Relaxed crystal structures

CsScW2O8 (P-3m1), relaxed in HSE06:
{"group": "P-3m1", "cell": {"a": 5.858, "c": 8.329}, "sites": [["Cs", "1a", 0, 0, 0], ["Sc", "1b", 0, 0, 0.5], ["W", "2d", "1/3", "2/3", 0.2855], ["O", "2d", "1/3", "2/3", 0.0778], ["O", "6i", 0.1665, 0.8335, 0.3521]]}

CaCdW2O8 (I-4), relaxed in HSE06:
{"group": "I-4", "cell": {"a": 5.235, "c": 11.275}, "sites": [["Ca", "2a", 0, 0, 0], ["Cd", "2c", 0, 0.5, 0.25], ["W", "2b", 0, 0, 0.5], ["W", "2d", 0, 0.5, 0.75], ["O", "8g", 0.151, 0.2417, 0.4136], ["O", "8g", 0.1539, 0.74, 0.8362]]}
